Relaxed structures from a DFT study of interstitial O at the metastable form of the coincidence interface of IrAl(110) with O-terminated α-quartz SiO2(0001)

They can include metastable forms and reference structures, such as a clean host or a free molecule. Learned potentials proposed many of the starting structures, and made any amorphous part.

A periodic cell (Al63Ir63O73Si30), relaxed in r2SCAN with the first 38 atoms held:
229
Lattice="0 8.4671 0 -14.9678 0 0 -0.5957 -0.9874 24.3808" pbc="T T T"
Al -13.239 5.797 0.033
Ir -11.657 3.868 0.146
Al -4.309 5.951 0.081
Ir -5.744 3.912 0.221
Ir -14.895 3.961 0.208
Ir -8.651 4.042 0.193
Ir -2.749 4.044 0.239
Ir -8.664 8.09 0.151
Ir -14.698 8.233 0.214
Ir -11.919 8.235 0.2
Ir -2.847 8.153 0.22
Ir -5.692 8.268 0.215
Si -12.256 1.557 21.5
Si -9.775 5.786 21.554
Si -14.774 5.717 21.72
Si -7.332 1.705 21.752
Si -2.222 1.683 21.795
Si -4.748 5.97 21.777
O -13.635 0.93 21.986
O -1.036 4.882 22.315
O -11.019 5.281 22.415
O -5.954 1.797 22.627
O -8.52 5.962 22.594
O -3.39 6.124 22.657
O -8.517 1.455 22.835
O -11.308 1.643 22.833
O -3.344 1.231 22.923
O -0.981 1.627 22.895
O -5.862 5.511 22.922
O -13.757 5.891 22.994
Al -14.227 0.885 23.607
Al -2.142 5.131 23.638
Al -4.931 0.855 23.801
Al -7.631 5.021 23.814
Al -10.921 5.033 24.148
Al -10.831 0.613 24.221
Al -1.972 0.691 24.34
Al -7.91 0.736 24.374
Al -13.239 3.763 2.09
Al -10.238 3.79 2.133
Al -10.266 8.015 2.075
Al -1.269 8.021 2.148
Ir -14.769 1.713 2.2
Ir -11.743 1.671 2.183
Ir -8.774 1.662 2.153
Ir -5.774 1.688 2.216
Ir -2.783 1.678 2.195
Al -7.259 3.801 2.174
Al -4.267 3.78 2.196
Al -1.3 3.813 2.229
Ir -14.746 5.907 2.183
Ir -11.761 5.902 2.152
Ir -8.776 5.917 2.179
Ir -5.78 5.915 2.197
Ir -2.768 5.938 2.239
Al -13.278 8.042 2.214
Al -7.257 8.01 2.167
Al -4.275 8.043 2.226
Al -13.255 1.688 4.248
Al -10.279 1.679 4.231
Al -13.266 5.916 4.229
Al -10.255 5.917 4.222
Al -7.279 5.919 4.247
Al -7.266 1.682 4.251
Al -4.269 1.687 4.279
Al -1.285 1.69 4.26
Ir -14.742 3.795 4.302
Ir -11.762 3.801 4.269
Ir -8.768 3.78 4.271
Ir -5.77 3.8 4.305
Ir -2.783 3.804 4.316
Al -4.276 5.925 4.261
Al -1.267 5.928 4.273
Ir -14.761 8.044 4.303
Ir -11.758 8.015 4.274
Ir -8.772 8.037 4.274
Ir -5.775 8.028 4.309
Ir -2.767 8.036 4.326
Ir -11.758 5.913 6.343
Ir -8.766 5.898 6.337
Ir -14.756 1.674 6.392
Ir -11.764 1.669 6.353
Ir -8.775 1.684 6.352
Ir -5.765 1.678 6.379
Ir -2.774 1.694 6.392
Al -13.26 3.792 6.417
Al -10.271 3.787 6.389
Al -7.255 3.794 6.396
Al -4.282 3.798 6.438
Al -1.26 3.797 6.416
Ir -14.747 5.925 6.365
Ir -5.764 5.912 6.376
Ir -2.772 5.911 6.379
Al -13.264 8.034 6.429
Al -10.268 8.034 6.376
Al -7.271 8.033 6.411
Al -4.25 8.04 6.43
Al -1.28 8.044 6.473
Ir -11.724 3.786 8.442
Al -10.253 5.917 8.431
Ir -8.79 8.037 8.418
Al -13.263 1.714 8.513
Al -10.295 1.672 8.502
Al -7.278 1.674 8.468
Ir -14.774 3.837 8.469
Ir -8.73 3.806 8.468
Ir -5.806 3.811 8.518
Ir -2.771 3.816 8.477
Al -13.243 5.895 8.478
Al -7.278 5.941 8.482
Al -4.251 5.942 8.517
Al -1.295 5.959 8.51
Ir -14.709 8.032 8.528
Ir -11.759 8.024 8.473
Ir -5.761 8.041 8.46
Ir -2.796 8.057 8.497
Al -4.261 1.688 8.555
Al -1.293 1.678 8.567
Ir -14.723 5.821 10.449
Ir -8.84 1.571 10.493
Ir -14.759 1.669 10.525
Ir -5.792 1.663 10.52
Ir -11.735 5.795 10.472
Ir -5.806 5.943 10.489
Ir -8.794 6.044 10.489
Al -7.27 -0.393 10.639
Ir -11.75 1.74 10.584
Ir -2.736 6.075 10.588
Ir -2.879 1.567 10.69
Al -10.122 3.845 10.659
Al -4.195 3.874 10.66
Ir -13.171 -0.415 10.847
Ir -7.342 3.757 10.866
Ir -1.278 3.766 10.899
Al -13.281 3.712 11.207
Al -10.463 7.876 11.222
Al -4.399 7.852 11.326
Al -1.029 -0.404 11.521
O -14.451 7.041 12.215
Al -7.243 5.753 12.515
Al -4.61 1.615 12.637
Al -10.111 1.658 12.596
Al -12.921 6.073 12.664
Al -2.056 5.217 12.827
Al -1.165 2.261 12.898
O -13.199 4.289 13.01
O -10.385 -0.069 13.053
O -4.831 -0.119 13.15
O -7.58 4.119 13.103
O -1.199 0.369 13.215
O -2.333 3.706 13.78
O -6.896 6.794 13.825
O -9.597 2.571 13.936
O -14.838 2.509 14.042
O -2.005 6.492 14.006
O -4.597 2.495 14.093
O -12.128 6.669 14.057
Si -5.882 -0.576 14.366
Si -13.806 3.647 14.431
Si -8.506 3.66 14.371
Si -11.145 7.859 14.432
Si -1.392 7.866 14.555
Si -3.583 3.476 14.826
O -6.712 0.71 14.883
O -9.264 4.971 14.94
O -11.955 0.654 15.018
O -14.532 4.931 15.092
O -4.333 4.857 15.172
O -12.639 3.121 15.43
O -2.329 0.355 15.466
O -7.496 3.133 15.522
O -9.999 7.42 15.482
O -15.073 7.464 15.485
O -5.002 7.355 15.607
Si -6.982 1.728 16.114
O -2.899 2.87 16.148
Si -9.502 6.026 16.135
Si -12.112 1.773 16.171
Si -14.597 6.086 16.217
Si -4.54 5.988 16.31
Si -2.282 1.461 16.638
O -10.676 1.998 16.879
O -13.151 6.301 16.889
O -8.124 6.274 16.94
O -5.617 1.957 16.959
O -8.135 1.156 17.092
O -0.787 1.728 17.142
O -10.636 5.476 17.146
O -3.151 6.254 17.065
O -13.171 1.272 17.294
O -5.634 5.521 17.4
O -0.66 5.587 17.372
O -3.251 0.965 17.823
Si -9.535 1.394 17.859
Si -12.037 5.719 17.907
Si -7.102 5.691 18.04
Si -14.53 1.434 18.145
Si -2.066 5.763 18.141
Si -4.733 1.471 18.218
O -9.96 -0.042 18.462
O -12.495 4.3 18.528
O -7.573 4.241 18.561
O -5.452 0.205 18.881
O -2.568 4.398 18.861
O -14.873 0.086 18.976
O -9.348 2.421 19.095
O -11.878 6.783 19.108
O -14.41 2.658 19.191
O -4.574 2.684 19.275
O -7.059 6.676 19.331
O -1.937 6.889 19.282
Si -10.861 -0.579 19.694
Si -8.495 3.623 19.732
Si -13.352 3.736 19.776
Si -3.574 3.752 19.945
Si -6.275 -0.566 20.011
Si -0.967 -0.532 20.024
O -11.645 0.669 20.309
O -9.451 4.746 20.353
O -14.149 4.959 20.45
O -4.523 4.866 20.636
O -7.286 0.448 20.736
O -1.937 0.604 20.657
O -12.416 3.046 20.885
O -7.539 3.068 20.922
O -9.975 7.233 20.863
O -2.683 3.041 21.101
O -5.215 7.357 21.12
O -15.188 7.195 21.233

A periodic cell (Al63Ir63O73Si30), relaxed in r2SCAN with the first 38 atoms held:
229
Lattice="0 8.4671 0 -14.9678 0 0 -0.5957 -0.9874 24.3808" pbc="T T T"
Al -13.239 5.797 0.033
Ir -11.657 3.868 0.146
Al -4.309 5.951 0.081
Ir -5.744 3.912 0.221
Ir -14.895 3.961 0.208
Ir -8.651 4.042 0.193
Ir -2.749 4.044 0.239
Ir -8.664 8.09 0.151
Ir -14.698 8.233 0.214
Ir -11.919 8.235 0.2
Ir -2.847 8.153 0.22
Ir -5.692 8.268 0.215
Si -12.256 1.557 21.5
Si -9.775 5.786 21.554
Si -14.774 5.717 21.72
Si -7.332 1.705 21.752
Si -2.222 1.683 21.795
Si -4.748 5.97 21.777
O -13.635 0.93 21.986
O -1.036 4.882 22.315
O -11.019 5.281 22.415
O -5.954 1.797 22.627
O -8.52 5.962 22.594
O -3.39 6.124 22.657
O -8.517 1.455 22.835
O -11.308 1.643 22.833
O -3.344 1.231 22.923
O -0.981 1.627 22.895
O -5.862 5.511 22.922
O -13.757 5.891 22.994
Al -14.227 0.885 23.607
Al -2.142 5.131 23.638
Al -4.931 0.855 23.801
Al -7.631 5.021 23.814
Al -10.921 5.033 24.148
Al -10.831 0.613 24.221
Al -1.972 0.691 24.34
Al -7.91 0.736 24.374
Al -13.243 3.759 2.09
Al -10.242 3.786 2.134
Al -10.268 8.012 2.077
Al -1.273 8.017 2.15
Ir -14.775 1.709 2.201
Ir -11.746 1.667 2.183
Ir -8.778 1.659 2.154
Ir -5.779 1.683 2.218
Ir -2.789 1.674 2.196
Al -7.262 3.796 2.175
Al -4.27 3.776 2.196
Al -1.303 3.809 2.229
Ir -14.751 5.904 2.186
Ir -11.768 5.899 2.153
Ir -8.782 5.913 2.179
Ir -5.782 5.911 2.196
Ir -2.77 5.934 2.241
Al -13.282 8.039 2.215
Al -7.262 8.006 2.17
Al -4.28 8.038 2.227
Al -13.26 1.685 4.246
Al -10.282 1.672 4.234
Al -13.28 5.911 4.233
Al -10.268 5.912 4.221
Al -7.284 5.913 4.239
Al -7.276 1.673 4.255
Al -4.278 1.678 4.282
Al -1.294 1.684 4.259
Ir -14.752 3.789 4.305
Ir -11.77 3.796 4.267
Ir -8.775 3.775 4.272
Ir -5.775 3.792 4.305
Ir -2.789 3.796 4.319
Al -4.275 5.918 4.26
Al -1.272 5.922 4.283
Ir -14.769 8.039 4.308
Ir -11.768 8.01 4.278
Ir -8.781 8.031 4.278
Ir -5.781 8.019 4.312
Ir -2.774 8.03 4.329
Ir -11.774 1.67 6.349
Ir -11.781 5.901 6.337
Ir -8.774 5.894 6.32
Ir -14.766 1.668 6.39
Ir -8.781 1.67 6.365
Ir -5.775 1.665 6.383
Ir -2.783 1.682 6.394
Al -13.274 3.793 6.41
Al -10.281 3.776 6.391
Al -7.267 3.778 6.395
Al -4.285 3.784 6.44
Al -1.271 3.794 6.425
Ir -14.759 5.917 6.386
Ir -5.766 5.899 6.363
Ir -2.779 5.901 6.39
Al -13.276 8.023 6.434
Al -10.277 8.027 6.387
Al -7.285 8.026 6.422
Al -4.264 8.029 6.44
Al -1.296 8.031 6.474
Ir -11.763 3.792 8.445
Al -10.285 5.91 8.378
Al -7.254 5.933 8.421
Ir -11.78 8.023 8.447
Al -13.257 1.694 8.486
Al -10.31 1.665 8.508
Al -7.297 1.663 8.489
Ir -14.774 3.811 8.482
Ir -8.746 3.797 8.457
Ir -5.805 3.794 8.514
Ir -2.772 3.795 8.488
Al -4.26 5.928 8.508
Ir -14.747 8.02 8.536
Ir -8.8 8.018 8.457
Ir -5.777 8.028 8.469
Ir -2.806 8.044 8.511
Al -4.276 1.671 8.555
Al -1.317 1.668 8.561
Al -13.298 5.896 8.556
Al -1.286 5.937 8.554
Ir -8.791 5.81 10.315
Ir -8.885 1.569 10.514
Ir -5.792 1.597 10.538
Ir -14.739 1.663 10.487
Ir -11.669 5.876 10.461
Ir -5.833 5.91 10.482
Ir -11.787 1.74 10.6
Al -10.239 3.787 10.613
Ir -2.785 6.032 10.583
Al -7.325 -0.428 10.749
Ir -2.877 1.59 10.688
Al -4.227 3.855 10.669
Ir -14.798 5.96 10.655
Ir -13.198 -0.409 10.806
Ir -7.311 3.703 10.876
Ir -1.24 3.792 10.886
Al -13.302 3.745 11.175
Al -1.207 -0.365 11.334
Al -4.434 7.828 11.34
Al -10.171 7.789 11.414
O -8.461 7.123 12.019
Al -4.548 1.616 12.644
Al -10.194 1.703 12.6
Al -7.198 5.893 12.59
Al -12.864 6.055 12.575
Al -1.921 5.257 12.808
Al -1.129 2.236 12.859
O -7.71 4.245 13.006
O -13.128 4.265 12.997
O -10.502 0.008 13.121
O -1.072 0.304 13.106
O -4.756 -0.111 13.171
O -2.274 3.744 13.748
O -9.643 2.63 13.912
O -14.807 2.501 14.005
O -1.987 6.514 14.002
O -6.603 6.631 14.008
O -12.235 6.7 14.036
O -4.552 2.548 14.069
Si -8.528 3.703 14.32
Si -5.738 -0.583 14.436
Si -13.785 3.649 14.405
Si -1.328 -0.581 14.496
Si -11.251 7.873 14.475
Si -3.531 3.538 14.79
O -6.663 0.67 14.878
O -9.254 4.997 14.954
O -12.056 0.646 15.094
O -14.539 4.93 15.052
O -4.278 4.917 15.153
O -2.235 0.46 15.346
O -12.649 3.142 15.45
O -7.461 3.12 15.389
O -10.09 7.403 15.498
O -15.044 7.468 15.466
O -4.82 7.468 15.694
Si -6.973 1.737 16.059
O -2.864 2.924 16.123
Si -12.138 1.802 16.212
Si -9.519 6.038 16.152
Si -14.571 6.081 16.187
Si -4.48 6.022 16.317
Si -2.259 1.5 16.583
O -13.116 6.284 16.849
O -10.682 2.015 16.876
O -5.637 1.989 16.942
O -8.141 6.318 16.947
O -8.151 1.192 17.024
O -3.103 6.217 17.104
O -0.786 1.744 17.157
O -10.619 5.443 17.173
O -5.636 5.563 17.347
O -13.168 1.33 17.366
O -0.605 5.587 17.371
O -3.262 0.957 17.72
Si -9.527 1.413 17.838
Si -12.031 5.711 17.904
Si -7.091 5.724 18.018
Si -14.547 1.463 18.182
Si -4.72 1.488 18.173
Si -2.003 5.744 18.16
O -9.944 -0.021 18.458
O -12.508 4.302 18.532
O -7.554 4.274 18.552
O -5.426 0.24 18.884
O -2.492 4.385 18.895
O -14.865 0.105 19.002
O -9.317 2.438 19.071
O -11.874 6.8 19.084
O -14.451 2.686 19.231
O -4.523 2.702 19.225
O -7.032 6.701 19.312
O -1.896 6.877 19.294
Si -10.853 -0.57 19.682
Si -8.472 3.638 19.72
Si -13.36 3.746 19.785
Si -3.548 3.759 19.942
Si -6.251 -0.546 20.003
Si -0.955 -0.526 20.042
O -11.637 0.674 20.309
O -9.439 4.745 20.356
O -14.138 4.985 20.447
O -4.508 4.872 20.627
O -7.276 0.45 20.735
O -1.944 0.606 20.654
O -12.422 3.048 20.888
O -7.527 3.067 20.913
O -9.976 7.228 20.851
O -2.692 3.043 21.119
O -5.205 7.361 21.119
O -15.187 7.206 21.261

A periodic cell (Al63Ir63O73Si30), relaxed in r2SCAN with the first 38 atoms held:
229
Lattice="0 8.4671 0 -14.9678 0 0 -0.5957 -0.9874 24.3808" pbc="T T T"
Al -13.239 5.797 0.033
Ir -11.657 3.868 0.146
Al -4.309 5.951 0.081
Ir -5.744 3.912 0.221
Ir -14.895 3.961 0.208
Ir -8.651 4.042 0.193
Ir -2.749 4.044 0.239
Ir -8.664 8.09 0.151
Ir -14.698 8.233 0.214
Ir -11.919 8.235 0.2
Ir -2.847 8.153 0.22
Ir -5.692 8.268 0.215
Si -12.256 1.557 21.5
Si -9.775 5.786 21.554
Si -14.774 5.717 21.72
Si -7.332 1.705 21.752
Si -2.222 1.683 21.795
Si -4.748 5.97 21.777
O -13.635 0.93 21.986
O -1.036 4.882 22.315
O -11.019 5.281 22.415
O -5.954 1.797 22.627
O -8.52 5.962 22.594
O -3.39 6.124 22.657
O -8.517 1.455 22.835
O -11.308 1.643 22.833
O -3.344 1.231 22.923
O -0.981 1.627 22.895
O -5.862 5.511 22.922
O -13.757 5.891 22.994
Al -14.227 0.885 23.607
Al -2.142 5.131 23.638
Al -4.931 0.855 23.801
Al -7.631 5.021 23.814
Al -10.921 5.033 24.148
Al -10.831 0.613 24.221
Al -1.972 0.691 24.34
Al -7.91 0.736 24.374
Al -13.236 3.763 2.09
Al -10.234 3.79 2.132
Al -10.263 8.015 2.075
Al -1.266 8.02 2.148
Ir -14.764 1.713 2.2
Ir -11.736 1.67 2.183
Ir -8.77 1.662 2.154
Ir -5.772 1.687 2.216
Ir -2.779 1.676 2.197
Al -7.256 3.801 2.175
Al -4.263 3.78 2.197
Al -1.297 3.813 2.229
Ir -14.741 5.906 2.187
Ir -11.758 5.901 2.153
Ir -8.772 5.917 2.179
Ir -5.775 5.914 2.2
Ir -2.764 5.938 2.241
Al -13.274 8.042 2.213
Al -7.253 8.01 2.168
Al -4.273 8.042 2.226
Al -13.243 1.688 4.244
Al -10.269 1.678 4.234
Al -13.26 5.914 4.234
Al -10.249 5.916 4.225
Al -7.274 5.919 4.248
Al -7.26 1.681 4.252
Al -4.266 1.686 4.277
Al -1.277 1.689 4.255
Ir -14.734 3.794 4.305
Ir -11.753 3.8 4.268
Ir -8.761 3.781 4.272
Ir -5.765 3.8 4.307
Ir -2.776 3.804 4.318
Al -4.267 5.923 4.266
Al -1.26 5.924 4.28
Ir -14.753 8.041 4.304
Ir -11.751 8.014 4.275
Ir -8.766 8.036 4.277
Ir -5.769 8.026 4.311
Ir -2.76 8.031 4.329
Ir -11.751 5.909 6.344
Ir -8.757 5.898 6.34
Ir -14.739 1.669 6.384
Ir -11.75 1.67 6.351
Ir -8.761 1.683 6.358
Ir -5.757 1.677 6.379
Ir -2.763 1.694 6.379
Al -13.243 3.795 6.412
Al -10.258 3.787 6.393
Al -7.249 3.792 6.397
Al -4.272 3.796 6.442
Al -1.251 3.797 6.422
Ir -14.738 5.923 6.38
Ir -5.758 5.913 6.377
Ir -2.762 5.901 6.397
Al -13.248 8.03 6.431
Al -10.261 8.033 6.383
Al -7.263 8.036 6.415
Al -4.244 8.037 6.428
Al -1.27 8.038 6.463
Ir -11.716 3.791 8.439
Al -10.242 5.922 8.435
Ir -8.777 8.043 8.424
Al -13.221 1.704 8.505
Al -10.273 1.681 8.505
Al -7.248 1.679 8.507
Al -4.266 1.675 8.537
Al -1.25 1.672 8.534
Ir -14.744 3.815 8.466
Ir -8.715 3.804 8.477
Ir -5.8 3.812 8.518
Ir -2.755 3.782 8.503
Al -13.245 5.896 8.504
Al -7.274 5.943 8.482
Al -4.255 5.938 8.509
Al -1.271 5.944 8.535
Ir -14.703 8.028 8.532
Ir -11.741 8.033 8.466
Ir -5.755 8.046 8.463
Ir -2.773 8.057 8.477
Ir -8.823 1.568 10.512
Ir -14.685 1.726 10.493
Ir -11.715 5.795 10.466
Ir -14.709 5.917 10.549
Ir -8.781 6.047 10.492
Ir -5.82 5.95 10.495
Al -7.262 -0.376 10.639
Ir -2.758 1.552 10.553
Ir -5.687 1.669 10.577
Ir -11.698 1.77 10.593
Al -4.236 3.888 10.65
Ir -2.79 6.115 10.577
Al -10.102 3.85 10.672
Ir -13.196 -0.396 10.832
Ir -7.329 3.752 10.89
Ir -1.241 3.873 10.875
Al -13.255 3.733 11.212
Al -10.476 7.877 11.229
Al -0.953 -0.402 11.364
Al -4.511 7.86 11.382
Al -7.235 5.763 12.537
Al -10.095 1.644 12.616
Al -12.876 6.048 12.591
O -2.818 1.545 12.669
Al -4.588 1.637 12.823
Al -2.143 5.405 12.829
Al -1.443 2.613 12.974
O -13.203 4.267 13.021
O -10.403 -0.078 13.066
O -0.694 -0.065 13.079
O -7.606 4.124 13.097
O -4.897 -0.121 13.199
O -2.542 3.932 13.762
O -9.613 2.577 13.95
O -6.915 6.764 13.886
O -15.015 2.588 14.01
O -12.199 6.682 14.029
O -2.147 6.549 14.117
O -4.82 2.65 14.181
Si -5.942 -0.564 14.418
Si -13.895 3.649 14.415
Si -8.529 3.677 14.373
Si -11.196 7.852 14.43
Si -1.288 7.86 14.48
O -6.796 0.73 14.877
Si -3.738 3.602 14.855
O -9.295 4.991 14.922
O -12 0.648 15.013
O -14.583 4.943 15.092
O -2.16 0.558 15.229
O -4.469 4.966 15.255
O -12.754 3.076 15.418
O -7.535 3.169 15.541
O -10.067 7.406 15.495
O -15.111 7.445 15.581
O -5.062 7.463 15.7
Si -7.033 1.751 16.115
O -2.926 2.952 16.087
Si -9.529 6.023 16.139
Si -12.179 1.757 16.171
Si -14.625 6.061 16.257
Si -4.576 6.096 16.392
Si -2.273 1.533 16.51
O -10.747 2.003 16.886
O -13.162 6.256 16.903
O -8.146 6.278 16.938
O -5.679 1.966 16.975
O -8.197 1.173 17.074
O -3.154 6.316 17.096
O -0.831 1.814 17.157
O -10.642 5.447 17.159
O -13.227 1.245 17.295
O -0.672 5.545 17.42
O -5.639 5.617 17.506
O -3.285 0.933 17.623
Si -9.589 1.406 17.853
Si -12.044 5.691 17.92
Si -14.584 1.442 18.143
Si -7.141 5.721 18.07
Si -4.725 1.433 18.161
Si -2.087 5.758 18.16
O -9.993 -0.037 18.456
O -12.5 4.272 18.538
O -7.588 4.256 18.569
O -5.417 0.157 18.847
O -2.616 4.389 18.844
O -14.941 0.081 18.946
O -9.378 2.432 19.088
O -11.882 6.761 19.118
O -14.42 2.635 19.221
O -4.527 2.61 19.261
O -1.96 6.85 19.335
O -7.134 6.707 19.36
Si -10.874 -0.588 19.694
Si -8.512 3.621 19.731
Si -13.362 3.722 19.786
Si -3.59 3.728 19.944
Si -6.27 -0.563 19.995
Si -0.988 -0.544 20.031
O -11.657 0.662 20.31
O -9.465 4.745 20.354
O -14.152 4.953 20.453
O -7.259 0.472 20.717
O -1.956 0.594 20.664
O -4.542 4.831 20.655
O -12.416 3.048 20.897
O -7.558 3.067 20.924
O -9.978 7.234 20.863
O -2.677 3.043 21.102
O -5.215 7.346 21.104
O -15.176 7.2 21.233

A periodic cell (Al63Ir63O73Si30), relaxed in r2SCAN with the first 38 atoms held:
229
Lattice="0 8.4671 0 -14.9678 0 0 -0.5957 -0.9874 24.3808" pbc="T T T"
Al -13.239 5.797 0.033
Ir -11.657 3.868 0.146
Al -4.309 5.951 0.081
Ir -5.744 3.912 0.221
Ir -14.895 3.961 0.208
Ir -8.651 4.042 0.193
Ir -2.749 4.044 0.239
Ir -8.664 8.09 0.151
Ir -14.698 8.233 0.214
Ir -11.919 8.235 0.2
Ir -2.847 8.153 0.22
Ir -5.692 8.268 0.215
Si -12.256 1.557 21.5
Si -9.775 5.786 21.554
Si -14.774 5.717 21.72
Si -7.332 1.705 21.752
Si -2.222 1.683 21.795
Si -4.748 5.97 21.777
O -13.635 0.93 21.986
O -1.036 4.882 22.315
O -11.019 5.281 22.415
O -5.954 1.797 22.627
O -8.52 5.962 22.594
O -3.39 6.124 22.657
O -8.517 1.455 22.835
O -11.308 1.643 22.833
O -3.344 1.231 22.923
O -0.981 1.627 22.895
O -5.862 5.511 22.922
O -13.757 5.891 22.994
Al -14.227 0.885 23.607
Al -2.142 5.131 23.638
Al -4.931 0.855 23.801
Al -7.631 5.021 23.814
Al -10.921 5.033 24.148
Al -10.831 0.613 24.221
Al -1.972 0.691 24.34
Al -7.91 0.736 24.374
Al -13.239 3.76 2.09
Al -10.238 3.787 2.134
Al -10.266 8.012 2.075
Al -1.269 8.018 2.148
Ir -14.769 1.71 2.203
Ir -11.743 1.668 2.184
Ir -8.774 1.659 2.154
Ir -5.775 1.685 2.217
Ir -2.784 1.675 2.196
Al -7.26 3.798 2.175
Al -4.267 3.777 2.196
Al -1.299 3.81 2.229
Ir -14.745 5.904 2.186
Ir -11.761 5.899 2.155
Ir -8.776 5.915 2.181
Ir -5.781 5.912 2.199
Ir -2.769 5.935 2.24
Al -13.278 8.039 2.214
Al -7.257 8.007 2.168
Al -4.277 8.04 2.226
Al -10.279 1.675 4.232
Al -13.266 5.91 4.231
Al -10.254 5.912 4.227
Al -13.254 1.685 4.252
Al -7.267 1.678 4.252
Al -4.269 1.682 4.281
Al -1.286 1.685 4.262
Ir -14.742 3.79 4.305
Ir -11.761 3.796 4.271
Ir -8.768 3.777 4.274
Ir -5.772 3.796 4.305
Ir -2.784 3.798 4.316
Al -7.282 5.915 4.251
Al -4.278 5.92 4.261
Al -1.267 5.922 4.275
Ir -14.761 8.038 4.306
Ir -11.758 8.01 4.276
Ir -8.772 8.033 4.276
Ir -5.776 8.024 4.311
Ir -2.768 8.031 4.325
Ir -11.763 5.903 6.346
Ir -8.768 5.893 6.345
Ir -14.756 1.668 6.397
Ir -11.757 1.666 6.354
Ir -8.774 1.68 6.354
Ir -5.766 1.672 6.38
Ir -2.773 1.688 6.394
Al -13.256 3.786 6.419
Al -10.272 3.785 6.395
Al -7.255 3.79 6.4
Al -4.287 3.791 6.436
Al -1.26 3.788 6.417
Ir -14.747 5.913 6.371
Ir -5.766 5.907 6.378
Ir -2.776 5.902 6.375
Al -13.263 8.027 6.424
Al -10.263 8.024 6.377
Al -7.272 8.027 6.415
Al -4.251 8.034 6.432
Al -1.29 8.038 6.466
Ir -11.743 8.037 8.444
Ir -8.79 8.033 8.424
Al -13.253 1.711 8.507
Al -10.281 1.676 8.511
Al -7.274 1.669 8.47
Ir -14.774 3.823 8.482
Ir -11.727 3.782 8.455
Ir -8.731 3.803 8.474
Ir -5.806 3.808 8.525
Ir -2.776 3.804 8.466
Al -13.235 5.897 8.501
Al -10.269 5.915 8.452
Al -7.278 5.938 8.493
Al -4.255 5.935 8.515
Al -1.307 5.953 8.497
Ir -14.714 8.015 8.511
Ir -5.762 8.036 8.463
Ir -2.798 8.046 8.497
Al -4.265 1.68 8.557
Al -1.284 1.663 8.589
Ir -14.696 1.627 10.549
Ir -8.818 1.562 10.503
Ir -5.793 1.659 10.527
Ir -14.772 5.803 10.463
Ir -11.737 5.786 10.495
Ir -5.794 5.938 10.499
Ir -8.802 6.04 10.499
Al -7.257 -0.404 10.646
Ir -11.726 1.751 10.593
Ir -2.728 6.013 10.574
Ir -2.89 1.532 10.676
Al -10.107 3.828 10.673
Al -4.185 3.858 10.671
Ir -13.182 8.008 10.77
Ir -1.278 3.699 10.85
Ir -7.341 3.761 10.878
Al -13.253 3.71 11.237
Al -10.47 7.887 11.214
Al -4.355 7.819 11.354
Al -0.835 7.95 11.606
Al -7.23 5.767 12.528
Al -10.064 1.634 12.611
Al -4.564 1.619 12.63
O -15.072 6.365 12.624
Al -13.227 6.157 12.674
Al -1.096 2.243 12.895
Al -1.726 5.413 12.89
O -10.417 -0.08 13.047
O -13.196 4.304 13.012
O -7.563 4.131 13.115
O -4.815 -0.101 13.15
O -1.142 0.35 13.218
O -2.173 3.846 13.744
O -6.898 6.836 13.822
O -9.559 2.551 13.948
O -14.783 2.49 14.049
O -4.422 2.56 14.029
O -12.293 6.75 13.996
O -2.26 6.6 14.093
Si -5.873 -0.542 14.364
Si -13.782 3.657 14.439
Si -8.494 3.667 14.377
Si -11.236 7.863 14.402
Si -1.472 -0.568 14.585
Si -3.455 3.599 14.755
O -6.679 0.773 14.856
O -9.284 4.967 14.922
O -11.975 0.695 15.002
O -14.555 4.914 15.112
O -4.32 4.905 15.126
O -2.329 0.502 15.438
O -12.617 3.157 15.454
O -7.489 3.167 15.543
O -15.165 7.441 15.512
O -10.106 7.379 15.453
O -5.014 7.399 15.62
Si -6.971 1.753 16.115
O -2.818 3.011 16.117
Si -9.552 6.014 16.118
Si -12.106 1.792 16.177
Si -14.641 6.075 16.231
Si -4.547 6.009 16.281
Si -2.252 1.59 16.623
O -10.664 1.998 16.876
O -13.191 6.307 16.896
O -8.18 6.282 16.931
O -5.613 1.976 16.966
O -8.127 1.151 17.073
O -0.752 1.797 17.136
O -10.677 5.447 17.129
O -3.184 6.271 17.087
O -13.156 1.281 17.305
O -5.673 5.523 17.333
O -0.69 5.562 17.39
O -3.217 1.083 17.808
Si -9.522 1.394 17.853
Si -12.066 5.717 17.901
Si -7.123 5.707 18.007
Si -14.522 1.44 18.149
Si -2.098 5.757 18.15
Si -4.721 1.494 18.219
O -9.954 -0.039 18.461
O -12.519 4.299 18.528
O -7.575 4.262 18.561
O -14.904 0.079 18.945
O -5.394 0.195 18.869
O -2.598 4.387 18.86
O -9.327 2.421 19.088
O -11.878 6.786 19.094
O -14.399 2.63 19.232
O -4.61 2.682 19.31
O -7.051 6.704 19.289
O -1.957 6.876 19.299
Si -10.861 -0.579 19.687
Si -8.488 3.63 19.73
Si -13.351 3.73 19.788
Si -6.255 -0.557 19.989
Si -0.976 -0.537 20.017
Si -3.591 3.746 19.956
O -11.648 0.667 20.308
O -9.453 4.745 20.354
O -14.148 4.952 20.458
O -4.532 4.864 20.643
O -7.263 0.465 20.714
O -1.937 0.603 20.659
O -12.401 3.051 20.893
O -7.542 3.074 20.929
O -9.978 7.231 20.859
O -2.687 3.042 21.106
O -5.22 7.353 21.116
O -15.181 7.194 21.221
